Relaxed point defects in Cd4SSeTe2 (R3m)

Each is one defect in a periodic cell, named by the atoms that it adds and removes. Nearby atoms may have rearranged, and its site needn't be the most stable one. Unless it was free, the lattice is the bulk crystal's, which may come from another functional.

One S vacancy (Cd28S6Se7Te14, charge +2), relaxed in r2SCAN+rVV10:
55
Lattice="-11.0357 -3.8229 0 -8.8285 7.6457 0 -2.2071 -1.2743 -14.4407" pbc="T T T"
S -6.709 -1.323 -11.931
S -15.563 -1.186 -11.946
S -11.045 -1.179 -11.941
S -13.262 2.406 -11.933
S -8.734 2.486 -11.937
S -17.525 2.593 -11.939
Cd -13.335 -0.098 -11.192
Cd -8.837 -0.01 -11.232
Cd -17.696 0.12 -11.189
Cd -15.326 3.798 -11.19
Cd -10.361 -3.413 -11.04
Cd -5.103 0.38 -11.038
Cd -11.008 3.032 -11.048
Se -11.057 -3.844 -8.595
Se -13.233 0.015 -8.585
Se -8.834 -0.02 -8.596
Se -4.391 -0.022 -8.596
Se -15.501 3.821 -8.582
Se -11.031 3.84 -8.602
Se -6.611 3.781 -8.582
Cd -13.24 -2.505 -7.777
Cd -15.456 1.274 -7.789
Cd -13.289 5.059 -7.81
Cd -8.782 5.069 -7.777
Cd -8.864 -2.54 -7.691
Cd -6.626 1.235 -7.737
Cd -11.015 1.279 -7.745
Te -13.214 -2.59 -4.977
Te -15.429 1.254 -5
Te -11.045 1.298 -4.972
Te -6.625 1.273 -4.967
Te -13.257 5.094 -5.02
Te -8.841 5.125 -4.977
Te -8.851 -2.576 -4.908
Cd -4.383 2.531 -3.956
Cd -6.621 -1.278 -3.933
Cd -11.05 -1.233 -3.904
Cd -17.621 2.493 -3.897
Cd -13.258 2.569 -3.906
Cd -8.826 2.577 -3.942
Cd -11.078 6.34 -3.877
Te -4.435 2.557 -1.159
Te -6.594 -1.24 -1.138
Te -11.056 -1.133 -1.083
Te -17.539 2.5 -1.077
Te -8.821 2.534 -1.147
Te -13.252 2.565 -1.118
Te -11.123 6.296 -1.062
Cd -11.021 -3.801 -0.792
Cd -13.345 0.038 -0.036
Cd -8.76 0.012 -0.035
Cd -4.431 0.075 -0.021
Cd -11.005 3.731 -0.024
Cd -6.646 3.766 -0.028
Cd -15.391 3.914 -0.03

One S vacancy (Cd28S6Se7Te14, charge -2), loosely relaxed in r2SCAN+rVV10:
55
Lattice="-11.0357 -3.8229 0 -8.8285 7.6457 0 -2.2071 -1.2743 -14.4407" pbc="T T T"
Cd -15.331 -1.37 -14.424
Cd -8.794 2.625 -14.401
Cd -12.889 -4.903 -13.429
S -15.388 -1.612 -11.892
S -6.84 -1.327 -11.923
S -11.01 -1.19 -11.944
S -17.596 2.37 -11.926
S -13.367 2.42 -11.918
S -8.85 2.666 -11.896
Cd -11.109 -3.893 -11.6
Cd -8.885 0.184 -11.35
Cd -4.364 -0.543 -11.319
Cd -17.557 -0.212 -11.349
Cd -13.3 -0.139 -11.324
Cd -15.54 3.765 -11.314
Cd -11.96 4.574 -11.23
Se -11.045 -3.813 -8.841
Se -17.64 0.007 -8.651
Se -8.819 0.017 -8.656
Se -11.061 3.858 -8.745
Se -13.258 -0.012 -8.636
Se -4.419 0.001 -8.634
Se -15.404 3.859 -8.615
Cd -13.21 -2.577 -7.857
Cd -8.859 -2.554 -7.906
Cd -11.033 1.308 -7.917
Cd -8.842 5.143 -7.935
Cd -15.451 1.302 -7.824
Cd -6.613 1.294 -7.824
Cd -13.191 5.135 -7.697
Te -8.832 -2.562 -5.059
Te -11.006 1.276 -5.055
Te -8.853 5.148 -5.062
Te -13.196 -2.584 -5.006
Te -15.459 1.294 -4.988
Te -6.607 1.276 -4.989
Te -13.152 5.143 -4.863
Cd -11.01 -1.252 -3.85
Cd -6.645 -1.287 -3.882
Cd -13.212 2.53 -3.895
Cd -4.36 2.546 -3.902
Cd -8.817 2.609 -3.918
Cd -17.68 2.554 -3.833
Cd -10.935 6.421 -3.634
Te -10.974 -1.471 -1.066
Te -6.597 -1.327 -1.084
Te -13.189 2.491 -1.085
Te -17.814 2.627 -1.051
Te -8.798 2.575 -1.12
Te -4.4 2.557 -1.096
Te -10.747 6.55 -0.829
Cd -8.851 0.009 -0.038
Cd -4.362 -0.032 -0.013
Cd -15.475 3.711 -0.019
Cd -11.014 3.907 -0.012

One S vacancy (Cd28S6Se7Te14, charge -1, atomic moments summing to 0.5 μB), relaxed in r2SCAN+rVV10:
55
Lattice="-11.0357 -3.8229 0 -8.8285 7.6457 0 -2.2071 -1.2743 -14.4407" pbc="T T T"
Cd -8.794 2.566 -14.402
Cd -13.085 -5.008 -13.461
S -11.004 -1.214 -11.959
S -15.36 -1.47 -11.913
S -6.695 -1.344 -11.938
S -17.62 2.417 -11.937
S -13.326 2.523 -11.932
S -8.809 2.57 -11.9
Cd -11.015 -3.836 -11.563
Cd -4.36 -0.287 -11.354
Cd -17.606 -0.182 -11.321
Cd -13.238 -0.044 -11.284
Cd -8.811 0.091 -11.335
Cd -15.523 3.763 -11.28
Cd -11.751 4.562 -11.316
Se -11.057 -3.824 -8.83
Se -11.076 3.884 -8.771
Se -4.39 -0.027 -8.674
Se -13.269 0.014 -8.616
Se -8.836 -0.003 -8.65
Se -15.448 3.85 -8.595
Se -6.614 3.82 -8.641
Cd -13.21 -2.559 -7.855
Cd -11.039 1.323 -7.899
Cd -8.852 5.131 -7.912
Cd -8.882 -2.558 -7.848
Cd -15.479 1.303 -7.774
Cd -6.612 1.265 -7.85
Cd -13.22 5.106 -7.717
Te -13.21 -2.565 -5.011
Te -8.842 -2.58 -5.002
Te -11.022 1.232 -5.038
Te -6.608 1.258 -5.018
Te -8.839 5.13 -5.05
Te -15.506 1.316 -4.936
Te -13.169 5.123 -4.896
Cd -6.63 -1.29 -3.893
Cd -13.215 2.523 -3.91
Cd -8.829 2.574 -3.943
Cd -4.388 2.55 -3.916
Cd -11.02 -1.295 -3.803
Cd -17.728 2.564 -3.743
Cd -10.953 6.414 -3.721
Te -6.605 -1.335 -1.092
Te -13.185 2.491 -1.105
Te -4.401 2.539 -1.114
Te -8.811 2.573 -1.136
Te -10.977 -1.51 -0.981
Te -17.838 2.613 -0.931
Te -10.782 6.523 -0.917
Cd -8.845 0.02 -0.065
Cd -13.147 -0.081 -0.02
Cd -4.365 -0.051 -0.047
Cd -15.449 3.71 -0.041
Cd -11.025 3.91 -0.034

One Se vacancy (Cd28S7Se6Te14, charge +2), relaxed in r2SCAN+rVV10:
55
Lattice="-11.0357 -3.8229 0 -8.8285 7.6457 0 -2.2071 -1.2743 -14.4407" pbc="T T T"
Cd -8.827 2.555 -14.437
S -15.45 -1.306 -11.929
S -11.059 -1.261 -11.939
S -6.63 -1.288 -11.897
S -17.645 2.545 -11.906
S -8.826 2.546 -11.91
S -13.251 2.56 -11.893
S -11.008 6.378 -11.928
Cd -15.45 3.826 -11.813
Cd -17.632 -0.033 -11.351
Cd -8.871 0.001 -11.353
Cd -11.031 -3.775 -11.34
Cd -13.28 -0.018 -11.345
Cd -4.375 -0.026 -11.342
Cd -11.013 3.858 -11.343
Se -11.097 -3.876 -8.677
Se -13.157 -0.004 -8.683
Se -8.883 0.049 -8.689
Se -4.464 0.069 -8.679
Se -10.946 3.839 -8.68
Se -6.629 3.752 -8.685
Cd -13.265 -2.541 -7.838
Cd -6.702 1.231 -7.75
Cd -11.035 1.359 -7.751
Cd -8.735 5.076 -7.76
Cd -9.454 -2.21 -7.557
Cd -15.421 0.57 -7.562
Cd -12.624 5.471 -7.564
Te -13.25 -2.557 -5.02
Te -10.997 1.207 -4.97
Te -6.599 1.336 -4.972
Te -8.912 5.099 -4.98
Te -8.768 -2.599 -4.941
Te -15.448 1.332 -4.938
Te -13.311 5.058 -4.941
Cd -11.023 -1.348 -3.866
Cd -6.624 -1.175 -3.859
Cd -17.744 2.485 -3.87
Cd -13.155 2.499 -3.853
Cd -8.834 2.56 -3.863
Cd -4.367 2.584 -3.86
Cd -11.11 6.394 -3.843
Te -11.037 -1.279 -1.095
Te -6.61 -1.288 -1.077
Te -17.68 2.536 -1.097
Te -8.806 2.535 -1.085
Te -13.239 2.557 -1.073
Te -4.416 2.57 -1.084
Te -11.045 6.368 -1.064
Cd -11.037 -3.811 -0.019
Cd -13.23 0.004 -0.021
Cd -8.827 -0.012 -0.031
Cd -4.418 0.039 -0.022
Cd -15.481 3.799 -0.033
Cd -10.998 3.807 -0.018

One Se vacancy (Cd28S7Se6Te14, charge -2), relaxed in r2SCAN+rVV10:
55
Lattice="-11.0357 -3.8229 0 -8.8285 7.6457 0 -2.2071 -1.2743 -14.4407" pbc="T T T"
Cd -10.994 -1.266 -14.41
Cd -6.597 -1.287 -14.436
Cd -8.795 2.531 -14.427
Cd -11.058 6.341 -14.437
Cd -17.564 2.609 -14.243
S -11.003 -1.293 -11.88
S -15.418 -1.21 -11.924
S -6.582 -1.216 -11.926
S -13.159 2.525 -11.942
S -8.76 2.526 -11.896
S -11.033 6.357 -11.905
S -17.52 2.633 -11.728
Cd -4.417 0.074 -11.253
Cd -10.995 -3.863 -11.193
Cd -13.18 0.03 -11.186
Cd -8.768 -0.011 -11.165
Cd -17.625 0.072 -11.187
Cd -10.981 3.78 -11.243
Cd -15.033 4.047 -10.551
Se -11.201 -3.781 -8.556
Se -4.421 0.009 -8.611
Se -13.487 0.245 -8.561
Se -10.999 3.673 -8.595
Se -6.683 3.753 -8.551
Se -8.819 -0.377 -8.537
Cd -13.481 4.89 -8.423
Cd -11.018 1.067 -7.882
Cd -6.726 1.158 -7.873
Cd -15.958 1.983 -7.902
Cd -17.408 4.365 -7.886
Cd -13.38 -2.324 -7.846
Cd -8.895 5.101 -7.829
Te -13.297 5.075 -5.362
Te -15.491 1.286 -5.069
Te -13.241 -2.541 -5.004
Te -8.852 -2.545 -5.033
Te -6.618 1.235 -5.008
Te -11.072 1.273 -5.012
Te -8.795 5.12 -4.962
Cd -11.147 6.304 -4.064
Cd -6.566 -1.361 -3.967
Cd -13.305 2.644 -4.001
Cd -11.025 -1.263 -3.877
Cd -8.83 2.534 -3.944
Cd -4.42 2.582 -3.943
Cd -17.604 2.602 -3.812
Te -13.257 2.602 -1.161
Te -11.039 6.362 -1.213
Te -11.021 -1.273 -1.064
Te -6.6 -1.296 -1.129
Te -8.809 2.548 -1.121
Te -4.383 2.545 -1.125
Te -17.58 2.583 -0.991
Cd -13.234 0.065 -0.011
Cd -11.03 3.842 -0.007

One Se vacancy (Cd28S7Se6Te14, charge +1, atomic moments summing to 0.5 μB), relaxed in r2SCAN+rVV10:
55
Lattice="-11.0357 -3.8229 0 -8.8285 7.6457 0 -2.2071 -1.2743 -14.4407" pbc="T T T"
Cd -6.627 -1.236 -14.439
Cd -13.209 2.534 -14.43
Cd -8.827 2.554 -14.423
S -15.442 -1.295 -11.924
S -11.052 -1.271 -11.932
S -6.634 -1.264 -11.891
S -17.661 2.533 -11.905
S -13.233 2.55 -11.881
S -8.823 2.548 -11.906
S -11.022 6.38 -11.918
Cd -15.45 3.827 -11.78
Cd -11.03 -3.789 -11.36
Cd -17.633 -0.028 -11.367
Cd -13.264 -0.011 -11.364
Cd -8.865 0.006 -11.369
Cd -4.391 -0.016 -11.358
Cd -11.013 3.853 -11.362
Se -11.095 -3.88 -8.679
Se -13.152 -0.014 -8.682
Se -8.882 0.049 -8.686
Se -4.466 0.07 -8.677
Se -10.953 3.834 -8.68
Se -6.628 3.757 -8.685
Cd -13.263 -2.549 -7.848
Cd -6.7 1.236 -7.767
Cd -11.037 1.356 -7.762
Cd -8.743 5.073 -7.776
Cd -9.446 -2.214 -7.575
Cd -15.416 0.567 -7.579
Cd -12.633 5.466 -7.579
Te -13.249 -2.557 -5.016
Te -10.996 1.211 -4.97
Te -6.602 1.335 -4.974
Te -8.909 5.098 -4.981
Te -8.764 -2.599 -4.942
Te -15.445 1.336 -4.943
Te -13.308 5.06 -4.939
Cd -11.021 -1.346 -3.866
Cd -6.626 -1.174 -3.855
Cd -17.744 2.484 -3.865
Cd -13.155 2.5 -3.851
Cd -8.833 2.561 -3.859
Cd -4.37 2.586 -3.862
Cd -11.104 6.395 -3.84
Te -11.036 -1.279 -1.097
Te -6.611 -1.288 -1.08
Te -17.681 2.537 -1.099
Te -8.81 2.538 -1.088
Te -13.239 2.557 -1.078
Te -4.415 2.57 -1.09
Te -11.046 6.368 -1.066
Cd -11.041 -3.812 0.001
Cd -13.232 0.004 -0.005
Cd -8.824 -0.01 -0.014
Cd -15.48 3.799 -0.014

One Se vacancy (Cd28S7Se6Te14, charge -1, atomic moments summing to 0.5 μB), relaxed in r2SCAN+rVV10:
55
Lattice="-11.0357 -3.8229 0 -8.8285 7.6457 0 -2.2071 -1.2743 -14.4407" pbc="T T T"
Cd -11.014 -1.268 -14.422
Cd -6.597 -1.318 -14.395
Cd -8.791 2.525 -14.431
Cd -13.286 2.592 -14.387
Cd -17.572 2.604 -14.272
S -11.023 -1.283 -11.885
S -6.583 -1.309 -11.859
S -15.428 -1.243 -11.944
S -8.774 2.515 -11.892
S -13.237 2.573 -11.86
S -11.026 6.356 -11.917
S -17.529 2.624 -11.75
Cd -4.412 0.047 -11.271
Cd -10.987 3.792 -11.252
Cd -11 -3.858 -11.229
Cd -13.211 0.026 -11.209
Cd -8.78 -0.028 -11.192
Cd -17.631 0.055 -11.227
Cd -15.18 3.953 -10.545
Se -11.108 -3.784 -8.577
Se -4.444 -0.019 -8.622
Se -13.469 0.193 -8.573
Se -11.034 3.693 -8.602
Se -6.631 3.84 -8.577
Se -8.782 -0.289 -8.546
Cd -13.472 4.904 -8.244
Cd -15.776 1.955 -7.982
Cd -8.538 -3.074 -7.943
Cd -13.344 -2.4 -7.85
Cd -11.033 1.086 -7.863
Cd -6.681 1.245 -7.83
Cd -8.891 5.1 -7.828
Te -13.302 5.067 -5.294
Te -8.81 -2.581 -5.086
Te -15.491 1.317 -5.13
Te -13.261 -2.539 -5.015
Te -11.056 1.274 -5.008
Te -6.644 1.26 -4.982
Te -8.806 5.11 -4.971
Cd -6.587 -1.334 -3.951
Cd -13.3 2.604 -3.981
Cd -11.127 6.322 -4.037
Cd -11.006 -1.29 -3.942
Cd -8.852 2.552 -3.876
Cd -4.431 2.608 -3.95
Cd -17.613 2.576 -3.828
Te -11.041 6.359 -1.192
Te -11.006 -1.29 -1.121
Te -6.607 -1.287 -1.121
Te -4.393 2.512 -1.121
Te -13.256 2.584 -1.148
Te -8.851 2.571 -1.059
Te -17.578 2.569 -1.014
Cd -13.224 0.027 -0.041
Cd -8.836 7.619 -0.015

One Te vacancy (Cd28S7Se7Te13, charge +2), relaxed in r2SCAN+rVV10:
55
Lattice="-11.0357 -3.8229 0 -8.8285 7.6457 0 -2.2071 -1.2743 -14.4407" pbc="T T T"
Cd -13.282 -5.052 -14.409
Cd -15.399 -1.274 -14.413
Cd -11.052 -1.325 -14.412
Cd -6.616 -1.176 -14.406
Cd -17.748 2.482 -14.405
Cd -13.141 2.5 -14.396
Cd -8.822 2.557 -14.413
S -15.443 -1.266 -11.897
S -11.045 -1.286 -11.897
S -6.615 -1.277 -11.888
S -17.677 2.529 -11.892
S -8.813 2.536 -11.899
S -13.233 2.552 -11.879
S -11.044 6.371 -11.889
Cd -11.047 -3.822 -11.288
Cd -17.652 -0.009 -11.268
Cd -13.234 0.002 -11.29
Cd -8.836 -0.011 -11.307
Cd -4.412 0.035 -11.301
Cd -15.479 3.806 -11.327
Cd -10.997 3.813 -11.311
Se -8.86 0.027 -8.652
Se -10.994 -3.815 -8.635
Se -13.248 -0.042 -8.637
Se -4.419 0.033 -8.626
Se -15.478 3.802 -8.642
Se -10.998 3.818 -8.632
Se -6.618 3.821 -8.612
Cd -13.239 5.1 -8.421
Cd -13.191 -2.583 -7.862
Cd -8.818 -2.485 -7.867
Cd -15.422 1.241 -7.88
Cd -11.085 1.26 -7.873
Cd -6.669 1.277 -7.876
Cd -8.797 5.139 -7.858
Te -8.84 -2.593 -5.037
Te -13.343 -2.549 -5.035
Te -6.52 1.227 -5.043
Te -10.994 1.347 -5.043
Te -15.46 1.386 -5.044
Te -8.863 5.012 -5.026
Cd -11.08 -1.252 -3.991
Cd -17.716 2.519 -3.867
Cd -8.727 2.485 -3.86
Cd -4.439 2.663 -3.864
Cd -7.066 -1.055 -3.654
Cd -13.22 2.071 -3.653
Cd -10.586 6.629 -3.671
Te -11.037 -1.275 -1.17
Te -17.733 2.54 -1.094
Te -8.779 2.491 -1.086
Te -4.397 2.604 -1.091
Te -6.573 -1.316 -0.997
Te -13.236 2.597 -0.991
Te -11.079 6.335 -1.011

One Te vacancy (Cd28S7Se7Te13, charge -2), relaxed in r2SCAN+rVV10:
55
Lattice="-11.0357 -3.8229 0 -8.8285 7.6457 0 -2.2071 -1.2743 -14.4407" pbc="T T T"
Cd -11.051 -1.254 -14.432
Cd -17.643 2.567 -14.387
S -8.767 2.534 -11.955
S -11.019 6.377 -11.989
S -11.025 -1.258 -11.882
S -6.591 -1.275 -11.914
S -15.42 -1.242 -11.931
S -13.226 2.585 -11.938
S -17.627 2.561 -11.836
Cd -13.229 0.048 -11.25
Cd -4.381 0.024 -11.292
Cd -10.988 3.83 -11.315
Cd -11.033 -3.82 -11.237
Cd -17.621 0 -11.22
Cd -8.792 0.012 -11.233
Cd -15.402 3.855 -11.148
Se -4.351 0.069 -8.664
Se -10.934 3.828 -8.687
Se -10.986 -3.805 -8.572
Se -8.788 0.024 -8.562
Se -13.196 0.06 -8.587
Se -17.57 0.005 -8.549
Se -15.284 3.93 -8.482
Cd -13.211 -2.48 -7.726
Cd -8.757 -2.543 -7.697
Cd -10.983 1.344 -7.706
Cd -6.539 1.266 -7.692
Cd -15.39 1.361 -7.695
Cd -8.76 5.089 -7.717
Cd -12.993 5.231 -7.513
Cd -11.958 5.776 -5.035
Te -13.255 -2.814 -4.933
Te -8.777 -2.415 -4.873
Te -6.521 0.934 -4.867
Te -15.441 1.378 -4.871
Te -11.359 1.484 -4.89
Te -9.038 5 -4.91
Cd -8.813 2.342 -3.994
Cd -4.371 2.534 -3.989
Cd -17.842 2.578 -3.964
Cd -6.066 -1.857 -3.888
Cd -11.174 -1.181 -3.945
Cd -13.5 3.364 -3.9
Te -11.087 6.349 -1.454
Te -11.039 -1.302 -1.108
Te -6.643 -1.268 -1.072
Te -13.263 2.547 -1.103
Te -4.408 2.486 -1.13
Te -17.66 2.555 -1.108
Te -8.885 2.553 -1.129
Cd -6.616 3.795 -0.075
Cd -11.09 3.963 -0.056
Cd -8.967 7.544 -0.116
Cd -4.322 -0.109 -0.028
Cd -13.256 0 -0.036

One Te vacancy (Cd28S7Se7Te13, charge -1, atomic moments summing to 0.5 μB), relaxed in r2SCAN+rVV10:
55
Lattice="-11.0357 -3.8229 0 -8.8285 7.6457 0 -2.2071 -1.2743 -14.4407" pbc="T T T"
Cd -17.64 2.569 -14.405
S -11.033 6.37 -11.977
S -15.425 -1.255 -11.931
S -11.012 -1.275 -11.925
S -6.593 -1.277 -11.927
S -17.62 2.562 -11.855
S -13.229 2.577 -11.944
S -8.801 2.554 -11.923
Cd -11.031 -3.823 -11.251
Cd -13.218 0.026 -11.274
Cd -8.8 0.011 -11.25
Cd -4.391 0.012 -11.269
Cd -11.022 3.84 -11.267
Cd -17.627 0.004 -11.233
Cd -15.397 3.855 -11.16
Se -10.989 -3.81 -8.58
Se -17.577 0.003 -8.559
Se -13.201 0.044 -8.606
Se -8.792 0.019 -8.576
Se -4.36 0.033 -8.61
Se -10.97 3.836 -8.61
Se -15.296 3.919 -8.478
Cd -13.202 -2.483 -7.739
Cd -8.771 -2.541 -7.715
Cd -15.39 1.34 -7.711
Cd -10.987 1.308 -7.713
Cd -6.562 1.274 -7.699
Cd -8.75 5.097 -7.727
Cd -13.04 5.205 -7.53
Te -13.29 -2.803 -4.939
Te -8.731 -2.422 -4.886
Te -6.509 1.011 -4.873
Te -15.451 1.422 -4.884
Te -11.334 1.415 -4.894
Te -9.066 4.991 -4.924
Cd -11.921 5.816 -4.754
Cd -6.043 -1.754 -3.963
Cd -8.829 2.338 -3.961
Cd -17.875 2.587 -3.953
Cd -13.422 3.296 -3.971
Cd -11.145 -1.251 -3.92
Cd -4.358 2.597 -3.939
Te -11.08 6.349 -1.473
Te -13.257 2.574 -1.157
Te -11.05 -1.306 -1.098
Te -6.603 -1.284 -1.147
Te -4.416 2.506 -1.101
Te -17.667 2.561 -1.11
Te -8.872 2.552 -1.118
Cd -11.081 3.963 -0.062
Cd -8.965 7.545 -0.102
Cd -4.312 -0.105 -0.042
Cd -13.255 0.03 -0.044
Cd -8.817 -0.004 -0.04
Cd -6.628 3.817 -0.041

One interstitial S atom (Cd28S8Se7Te14, charge -2), loosely relaxed in r2SCAN+rVV10:
57
Lattice="-11.0357 -3.8229 0 -8.8285 7.6457 0 -2.2071 -1.2743 -14.4407" pbc="T T T"
Cd -15.447 -1.292 -14.384
Cd -10.985 -1.287 -14.394
Cd -17.6 2.537 -14.413
Cd -8.81 2.52 -14.431
Cd -6.689 -1.256 -14.343
Cd -22.002 2.519 -14.349
Cd -13.07 2.454 -14.25
S -12.126 1.707 -12.099
S -15.458 -1.474 -11.867
S -11.004 -1.543 -11.888
S -7.169 -0.854 -11.935
S -17.478 2.487 -11.889
S -8.727 2.794 -11.931
S -10.768 6.474 -11.878
Cd -9.338 0.355 -11.351
Cd -4.537 -0.308 -11.261
Cd -10.813 -3.968 -11.214
Cd -13.242 -0.345 -11.229
Cd -17.516 -0.067 -11.2
Cd -11.014 3.91 -11.211
S -13.452 4.774 -11.175
Cd -15.89 4.313 -11.103
Se -8.955 0.013 -8.662
Se -13.303 -0.032 -8.563
Se -4.475 0.059 -8.583
Se -11.107 -3.826 -8.545
Se -10.941 3.777 -8.508
Se -6.662 3.818 -8.55
Cd -13.328 5.011 -8.507
Se -15.734 3.803 -8.432
Cd -6.731 1.241 -7.865
Cd -15.498 1.255 -7.751
Cd -13.317 -2.564 -7.717
Cd -9.013 -2.46 -7.662
Cd -11.101 1.258 -7.741
Cd -8.836 5.132 -7.684
Te -13.18 5.079 -5.229
Te -6.565 1.213 -5.047
Te -13.22 -2.66 -4.889
Te -8.851 -2.505 -4.865
Te -15.391 1.294 -4.922
Te -11.084 1.259 -4.921
Te -8.848 5.101 -4.869
Cd -6.476 -1.358 -3.954
Cd -8.766 2.473 -3.977
Cd -17.633 2.548 -3.879
Cd -4.39 2.541 -3.919
Cd -11.086 -1.262 -3.787
Cd -13.217 2.7 -3.818
Cd -11.15 6.25 -3.707
Te -8.729 2.474 -1.216
Te -6.597 -1.318 -1.147
Te -17.606 2.535 -1.089
Te -4.38 2.532 -1.123
Te -11.021 -1.299 -1.018
Te -13.134 2.557 -1.005
Te -11.046 6.31 -0.884

One interstitial S atom (Cd28S8Se7Te14, charge -1, atomic moments summing to 0.7 μB), relaxed in r2SCAN+rVV10:
57
Lattice="-11.0357 -3.8229 0 -8.8285 7.6457 0 -2.2071 -1.2743 -14.4407" pbc="T T T"
Cd -15.449 -1.283 -14.377
Cd -10.995 -1.288 -14.427
Cd -6.664 -1.288 -14.371
Cd -17.617 2.546 -14.423
Cd -13.129 2.465 -14.362
Cd -10.997 6.343 -14.405
S -12.503 2.007 -12.001
S -15.453 -1.441 -11.862
S -11.001 -1.336 -11.899
S -6.979 -0.977 -11.903
S -17.633 2.504 -11.893
S -8.703 2.691 -11.946
S -10.836 6.497 -11.901
Cd -4.477 -0.308 -11.282
S -13.441 4.51 -11.265
Cd -10.912 -3.804 -11.222
Cd -13.271 -0.266 -11.184
Cd -17.522 -0.051 -11.192
Cd -9.087 0.26 -11.221
Cd -10.804 3.967 -11.197
Cd -15.91 4.161 -11.086
Se -11.088 -3.818 -8.561
Se -8.917 0.013 -8.571
Se -4.457 -0.029 -8.628
Se -6.652 3.793 -8.551
Se -13.302 -0.042 -8.533
Se -10.911 3.771 -8.534
Cd -13.31 4.932 -8.525
Se -15.722 3.788 -8.431
Cd -6.664 1.225 -7.814
Cd -13.314 -2.596 -7.731
Cd -15.505 1.239 -7.72
Cd -11.106 1.256 -7.716
Cd -8.805 5.139 -7.681
Cd -8.994 -2.473 -7.624
Te -13.199 5.084 -5.264
Te -6.571 1.226 -5.002
Te -13.225 -2.64 -4.911
Te -15.407 1.286 -4.907
Te -11.089 1.277 -4.905
Te -8.85 5.106 -4.879
Te -8.85 -2.504 -4.84
Cd -8.783 2.495 -3.955
Cd -6.469 -1.356 -3.948
Cd -17.642 2.548 -3.871
Cd -4.382 2.54 -3.898
Cd -11.091 -1.254 -3.8
Cd -13.24 2.72 -3.849
Cd -11.168 6.263 -3.777
Te -8.745 2.496 -1.168
Te -6.601 -1.311 -1.139
Te -17.62 2.535 -1.079
Te -4.365 2.511 -1.104
Te -11.033 -1.288 -1.023
Te -13.186 2.543 -1.04
Te -11.045 6.316 -0.965
Cd -6.574 3.796 -0.025

One interstitial Se atom (Cd28S7Se8Te14, charge -2), relaxed in r2SCAN+rVV10:
57
Lattice="-11.0357 -3.8229 0 -8.8285 7.6457 0 -2.2071 -1.2743 -14.4407" pbc="T T T"
Cd -11.024 -1.311 -14.421
Cd -6.701 -1.28 -14.263
Cd -21.992 2.542 -14.286
Cd -13.227 2.457 -14.246
S -15.658 -1.392 -11.964
S -17.367 2.495 -11.963
S -8.84 2.748 -11.975
S -11.067 -1.321 -11.899
S -7.318 -1.054 -11.879
S -21.403 2.785 -11.913
S -13.091 1.92 -11.845
Se -13.22 5.21 -11.461
Cd -10.518 -3.721 -11.229
Cd -13.382 -0.461 -11.24
Cd -17.676 0.049 -11.214
Cd -5.133 0.075 -11.18
Cd -9.248 0.35 -11.244
Cd -15.138 3.471 -11.227
Cd -10.811 4.16 -11.219
Cd -13.235 5.155 -8.662
Se -10.995 -3.789 -8.568
Se -13.263 -0.071 -8.567
Se -8.901 0.049 -8.58
Se -4.506 0.176 -8.551
Se -6.66 3.856 -8.559
Se -15.524 3.757 -8.549
Se -10.931 3.799 -8.546
Cd -8.821 -2.495 -7.77
Cd -15.438 1.237 -7.769
Cd -11.098 1.272 -7.751
Cd -13.234 -2.581 -7.736
Cd -6.737 1.329 -7.705
Cd -8.83 5.173 -7.69
Te -13.176 5.165 -5.266
Te -8.813 -2.512 -4.95
Te -15.404 1.265 -4.959
Te -13.205 -2.66 -4.907
Te -11.074 1.284 -4.933
Te -6.64 1.266 -4.908
Te -8.886 5.137 -4.871
Cd -13.248 2.749 -3.956
Cd -6.481 -1.36 -3.934
Cd -4.368 2.527 -3.925
Cd -17.631 2.55 -3.939
Cd -8.844 2.558 -3.855
Cd -11.047 -1.263 -3.85
Cd -11.18 6.277 -3.66
Te -13.191 2.549 -1.158
Te -17.638 2.563 -1.155
Te -11.05 -1.31 -1.066
Te -6.609 -1.302 -1.137
Te -8.823 2.527 -1.069
Te -4.424 2.475 -1.131
Te -11.045 6.343 -0.865
Cd -13.285 -0.003 -0.058
Cd -6.591 3.844 -0.061
Cd -15.406 3.794 -0.039

One interstitial Se atom (Cd28S7Se8Te14, charge -1, atomic moments summing to 0.7 μB), relaxed in r2SCAN+rVV10:
57
Lattice="-11.0357 -3.8229 0 -8.8285 7.6457 0 -2.2071 -1.2743 -14.4407" pbc="T T T"
Cd -6.688 -1.284 -14.375
Cd -17.633 2.528 -14.416
Cd -13.252 2.484 -14.37
Cd -10.94 6.257 -14.386
S -15.641 -1.216 -11.961
S -10.159 5.943 -12.036
S -11.165 -1.375 -11.913
S -7.11 -1.198 -11.907
S -13.175 2.204 -11.882
S -8.735 2.458 -11.933
S -17.4 2.611 -11.909
Se -12.842 5.571 -11.383
Cd -15.169 3.909 -11.281
Cd -10.741 -3.813 -11.183
Cd -13.366 -0.228 -11.228
Cd -9.167 0.041 -11.184
Cd -17.746 0.143 -11.237
Cd -10.949 3.505 -11.194
Cd -5.101 0.29 -11.126
Se -13.263 0.011 -8.578
Se -17.71 0.095 -8.584
Se -15.468 3.86 -8.615
Se -11.053 -3.763 -8.546
Se -8.895 0.033 -8.539
Se -4.553 0.272 -8.493
Se -10.958 3.746 -8.534
Cd -13.166 5.258 -8.502
Cd -8.821 -2.514 -7.756
Cd -15.456 1.326 -7.821
Cd -13.268 -2.492 -7.725
Cd -11.084 1.252 -7.653
Cd -6.784 1.422 -7.663
Cd -8.864 5.174 -7.721
Te -13.208 5.146 -5.288
Te -15.408 1.267 -5.013
Te -13.217 -2.622 -4.913
Te -8.827 -2.537 -4.944
Te -11.085 1.243 -4.856
Te -6.671 1.279 -4.88
Te -8.886 5.122 -4.904
Cd -6.504 -1.351 -3.956
Cd -17.628 2.521 -3.954
Cd -13.271 2.732 -3.963
Cd -4.389 2.546 -3.936
Cd -11.043 -1.315 -3.784
Cd -8.871 2.573 -3.83
Cd -11.178 6.288 -3.766
Te -17.578 2.495 -1.178
Te -13.234 2.553 -1.16
Te -6.62 -1.322 -1.149
Te -4.422 2.492 -1.139
Te -11.063 -1.36 -0.99
Te -8.825 2.513 -1.044
Te -11.053 6.342 -0.967
Cd -13.292 0.009 -0.057
Cd -8.817 -0.058 -0.005
Cd -6.594 3.807 -0.013
